Relaxed surfaces of GaBe2Si2N5 (Cc)

Miller indices refer to the conventional cell with roughly a = 14.7 Å, b = 5.1 Å, c = 4.8 Å, beta = 90.1°. A slab's termination, or an adsorbate's site, needn't be the most stable one. Unless it was free, the lattice is the bulk crystal's, which may come from another functional.

A (110) slab (12 Be, 6 Ga, 30 N and 12 Si atoms), relaxed in r2SCAN with the first 20 atoms held:
60
Lattice="4.7668 0 0 -0.0125 7.7934 0 0 0 27.7077" pbc="T T F"
Be 2.364 6.017 11.791
N 4.177 6.073 11.765
Si 4.753 7.678 12.097
N 1.745 7.663 12.188
N 4.142 3.419 12.633
Be 2.406 3.353 12.66
Si 4.746 4.971 13.029
N 1.748 4.984 13.095
Si 2.383 0.445 13.725
N 4.141 0.377 13.663
N 1.927 2.096 13.902
Ga 0.005 2.217 13.939
N 4.131 5.5 14.596
Si 2.362 5.531 14.656
Be 4.748 7.117 14.988
N 1.794 7.177 14.975
Ga 2.388 2.8 15.634
N 4.31 2.728 15.737
Be 0.023 4.482 15.943
N 1.759 4.55 15.923
N 4.059 4.415 7.022
Be 2.442 4.464 7.259
N 1.699 5.963 7.368
Si 0.061 5.792 7.502
N 4.057 1.763 7.863
Be 2.496 1.767 8.162
Si 4.701 3.264 8.204
N 1.723 3.305 8.269
Si 2.333 6.634 8.849
N 4.084 6.605 8.774
N 1.896 0.48 9.071
Ga 4.757 0.603 9.118
N 4.131 3.877 9.789
Si 2.364 3.904 9.881
N 1.791 5.557 10.133
Be -0.002 5.435 10.271
Ga 2.384 1.143 10.883
N 4.304 1.071 10.923
N 1.748 2.903 11.099
Be 0.011 2.828 11.174
N 4.188 7.72 16.538
Be 2.372 7.675 16.625
Si 0.012 1.535 16.897
N 1.769 1.538 16.945
N 4.158 5.035 17.422
Be 2.417 4.998 17.495
Si -0.006 6.584 17.808
N 1.764 6.625 17.856
N 4.138 2.012 18.456
Si 2.374 2.102 18.544
N 1.933 3.746 18.729
Ga 0.01 3.859 18.871
N 4.127 7.16 19.383
Be 0.115 0.868 19.489
Si 2.338 7.202 19.484
N 1.724 1.006 19.648
Ga 2.517 4.584 20.429
Be 0.126 5.967 20.502
N 4.324 4.444 20.585
N 1.695 6.202 20.675

A (010) slab (20 Be, 10 Ga, 50 N and 20 Si atoms), relaxed in r2SCAN:
100
Lattice="4.7668 0 0 -0.025 14.739 0 0 0 27.5606" pbc="T T F"
N 4.06 1.562 6.976
N 4.063 4.358 7.062
Be 2.488 1.409 7.227
Be 2.446 4.327 7.295
N 1.898 14.689 7.647
Ga 0.114 0.114 7.768
Si 4.71 2.872 7.782
N 1.729 2.918 7.873
N 1.708 5.719 7.896
Si 0.073 5.494 7.963
N 4.099 5.861 9.439
N 4.14 2.945 9.497
Si 2.344 5.862 9.509
Ga 2.353 14.72 9.468
Si 2.365 2.924 9.576
N 4.059 8.991 9.565
N 4.276 14.659 9.632
N 4.076 11.774 9.669
Be 2.497 8.894 9.822
Be 2.465 11.71 9.872
N 1.896 7.349 10.254
Ga -0.013 7.472 10.319
Be 0.027 1.506 10.419
N 1.767 1.577 10.425
Be 0.004 4.276 10.431
N 1.803 4.422 10.381
Si 4.695 10.332 10.365
Si 4.72 13.175 10.369
N 1.722 10.294 10.452
N 1.719 13.117 10.462
Be 2.41 1.515 12.015
N 4.146 1.609 12.027
N 4.116 13.169 12.042
Be 2.368 4.335 12.081
N 4.182 4.396 12.073
Si 2.358 10.323 12.149
N 4.123 10.308 12.077
Si 2.36 13.207 12.108
N 4.296 7.3 12.204
Ga 2.377 7.401 12.155
N 1.898 14.705 12.805
Ga 0.004 0.057 12.888
Si 4.748 2.935 12.921
Si 4.755 5.805 12.912
Be 4.727 11.731 12.931
N 1.779 11.786 12.938
N 1.75 2.941 12.984
N 1.747 5.759 13.001
Be 0 8.91 12.973
N 1.74 8.965 12.983
Si 2.365 2.935 14.64
N 4.133 2.941 14.576
Si 2.371 5.805 14.648
N 4.131 5.759 14.56
Be 2.383 8.91 14.587
N 4.123 8.965 14.578
Be 2.343 11.731 14.629
N 4.163 11.786 14.623
Ga 2.388 0.057 14.673
N 4.281 14.705 14.755
N 1.913 7.3 15.357
Ga -0.006 7.401 15.406
Si 4.741 10.323 15.412
Be 0.026 1.515 15.545
N 1.763 1.609 15.533
Be 4.752 4.335 15.479
N 1.799 4.396 15.487
N 1.74 10.308 15.484
N 1.733 13.169 15.518
Si 4.743 13.207 15.453
Be 2.41 1.506 17.141
N 4.151 1.577 17.135
Be 2.388 4.276 17.129
N 4.106 10.294 17.108
N 4.103 13.117 17.099
N 4.187 4.422 17.179
Ga 2.37 7.472 17.242
Si 2.312 10.332 17.195
Si 2.337 13.175 17.191
N 4.28 7.349 17.306
Be 0.114 8.894 17.738
Be 0.082 11.71 17.688
N 1.692 11.774 17.892
N 1.893 14.659 17.929
Si 4.748 2.924 17.985
N 1.675 8.991 17.995
N 1.757 2.945 18.064
N 1.715 5.861 18.122
Si 4.727 5.862 18.051
Ga 4.736 14.72 18.092
Si 2.456 5.494 19.597
N 4.112 2.918 19.687
N 4.092 5.719 19.664
Ga 2.498 0.114 19.793
Si 2.327 2.872 19.779
N 4.281 14.689 19.913
Be 0.104 1.409 20.334
Be 0.062 4.327 20.265
N 1.68 4.358 20.499
N 1.676 1.562 20.585

A (530) slab (28 Be, 14 Ga, 70 N and 28 Si atoms), relaxed in r2SCAN with the first 60 atoms held:
140
Lattice="4.7668 0 0 -0.0375 25.4851 0 0 0 25.8022" pbc="T T F"
N 1.759 3.512 11.341
Be 2.394 11.898 11.294
N 4.13 11.958 11.255
N 1.902 18.552 11.283
Ga -0.02 18.677 11.297
N 4.106 22.026 11.325
Ga 2.388 1.738 11.386
Be 0.023 3.448 11.373
Be 2.364 6.697 11.405
N 4.177 6.747 11.369
Si 4.753 8.386 11.393
N 1.735 13.582 11.414
Si 4.733 13.557 11.352
N 4.116 16.818 11.372
Si 2.358 16.897 11.421
Si 2.337 22.067 11.378
N 1.769 23.744 11.381
Be 4.723 23.687 11.406
N 4.31 1.687 11.501
N 1.745 8.388 11.485
N 4.142 4.304 12.721
N 1.914 10.898 12.749
Be 2.406 4.244 12.76
Si 4.746 5.903 12.818
N 4.128 9.164 12.839
Ga -0.008 11.023 12.763
Si 2.35 14.413 12.844
N 4.119 14.372 12.791
N 1.781 16.09 12.847
Be -0.002 21.279 12.839
N 1.734 21.343 12.807
N 4.152 24.578 12.835
Si -0.001 0.732 12.86
N 1.748 5.928 12.88
Si 2.37 9.242 12.887
Be 4.735 16.033 12.872
Ga 2.363 19.569 12.852
Be 2.339 24.528 12.872
N 1.757 0.734 12.952
N 4.285 19.517 12.967
N 1.927 3.243 14.216
Ga 0.005 3.368 14.229
Be 2.381 22.075 14.226
N 4.117 22.134 14.188
N 4.141 1.51 14.305
N 4.131 6.717 14.257
Si 2.362 6.759 14.31
N 1.794 8.436 14.313
Be 4.748 8.379 14.338
Ga 2.375 11.915 14.318
Be 0.01 13.625 14.305
N 1.746 13.688 14.273
Be 2.352 16.874 14.338
N 4.165 16.924 14.302
Si -0.026 18.563 14.326
Si 4.721 23.734 14.284
N 1.723 23.759 14.347
Si 2.383 1.588 14.353
N 4.298 11.863 14.433
N 1.732 18.565 14.418
N 4.039 4.217 7.033
N 1.669 5.785 7.049
Si 0.033 5.671 7.176
Be 2.424 4.312 7.257
N 4.013 6.834 8.081
Si 2.288 6.788 8.341
N 1.853 8.414 8.322
N 4.063 1.777 8.367
Si 4.708 3.317 8.396
N 1.727 3.356 8.469
Ga 0.052 8.478 8.506
N 4.035 22.029 8.502
Be 2.499 1.823 8.636
N 1.678 23.616 8.567
Be 2.419 22.117 8.722
Si 0.04 23.467 8.719
N 1.9 0.723 9.765
Ga 4.759 0.867 9.816
N 4.145 4.231 9.834
N 1.806 5.921 9.843
Ga 2.334 9.56 9.844
N 4.046 19.569 9.831
N 4.067 24.515 9.822
Si 2.373 4.259 9.934
N 1.689 11.234 9.926
Si 4.676 21.114 9.886
N 1.701 21.167 9.927
Si 2.306 24.552 9.903
N 4.249 9.362 10.019
N 4.076 14.423 9.956
N 1.729 16.012 10.039
Be 2.483 19.62 10.123
Be 0.078 5.761 10.152
Be 0.173 11.023 10.165
Be 2.447 14.473 10.176
Si 0.092 15.85 10.186
Be 0.118 0.604 15.554
N 1.73 0.756 15.668
Ga 2.564 4.302 15.719
Be 2.406 9.249 15.73
Be 2.4 14.436 15.718
N 4.14 14.451 15.668
N 1.898 21.087 15.705
N 4.096 24.591 15.723
N 1.761 6.01 15.753
N 4.196 9.265 15.765
Si -0.006 10.906 15.791
Si -0.022 16.045 15.751
N 1.747 16.091 15.787
N 4.106 19.336 15.772
Ga -0.025 21.231 15.823
Si 2.306 24.638 15.821
N 4.365 4.172 15.876
N 1.761 10.92 15.882
Si 2.342 19.439 15.853
Be 0.049 5.778 16.013
Be 2.538 6.868 16.938
Be 0.084 18.41 17.005
Be 0.097 23.611 17.044
N 4.094 6.757 17.138
N 1.694 18.574 17.149
Si 4.719 8.267 17.234
N 1.91 13.431 17.222
N 4.11 16.911 17.189
Ga 2.482 22.237 17.209
N 1.665 23.879 17.178
N 1.732 8.346 17.3
N 4.131 11.688 17.257
Si 2.368 11.801 17.311
Ga -0.013 13.585 17.307
Si 2.319 16.974 17.272
N 4.289 22.132 17.396
Si 2.477 9.384 18.403
Be 0.091 10.722 18.458
Be 0.108 15.958 18.512
N 4.115 9.264 18.572
N 1.716 10.86 18.628
N 1.676 16.222 18.636
Ga 2.505 14.597 18.711
N 4.31 14.474 18.892

A (100) slab (8 Be, 4 Ga, 20 N and 8 Si atoms), relaxed in r2SCAN with the first 16 atoms held:
40
Lattice="4.7668 0 0 0 5.0708 0 0 0 27.1889" pbc="T T F"
N 4.144 0.794 11.448
Si 2.375 0.86 11.439
Si 4.758 4.21 11.439
N 1.76 4.277 11.448
Be 0.035 1.736 12.849
N 1.771 1.74 12.778
Be 2.419 3.335 12.849
N 4.155 3.331 12.778
Ga 2.4 0.896 14.339
Ga 0.017 4.174 14.339
N 4.323 0.971 14.441
N 1.939 4.1 14.441
Si 0.012 1.675 15.946
Si 2.395 3.396 15.946
N 1.77 1.755 15.989
N 4.153 3.315 15.989
Ga 0.029 1.668 7.016
Ga 2.412 3.403 7.016
N 1.902 1.582 7.051
N 4.286 3.489 7.051
N 4.114 0.764 8.597
Si 2.359 0.873 8.565
Si 4.742 4.198 8.565
N 1.731 4.307 8.597
N 1.798 1.7 9.978
N 4.182 3.371 9.978
Be 4.76 1.697 10.079
Be 2.376 3.374 10.079
N 4.199 0.845 17.339
N 1.816 4.225 17.339
Be 2.391 0.833 17.416
Be 0.008 4.238 17.416
N 1.753 1.741 18.813
N 4.137 3.329 18.813
Si 4.753 1.683 18.861
Si 2.37 3.388 18.861
Be 2.479 0.67 19.978
Be 0.095 4.401 19.978
N 4.08 0.736 20.072
N 1.696 4.335 20.072
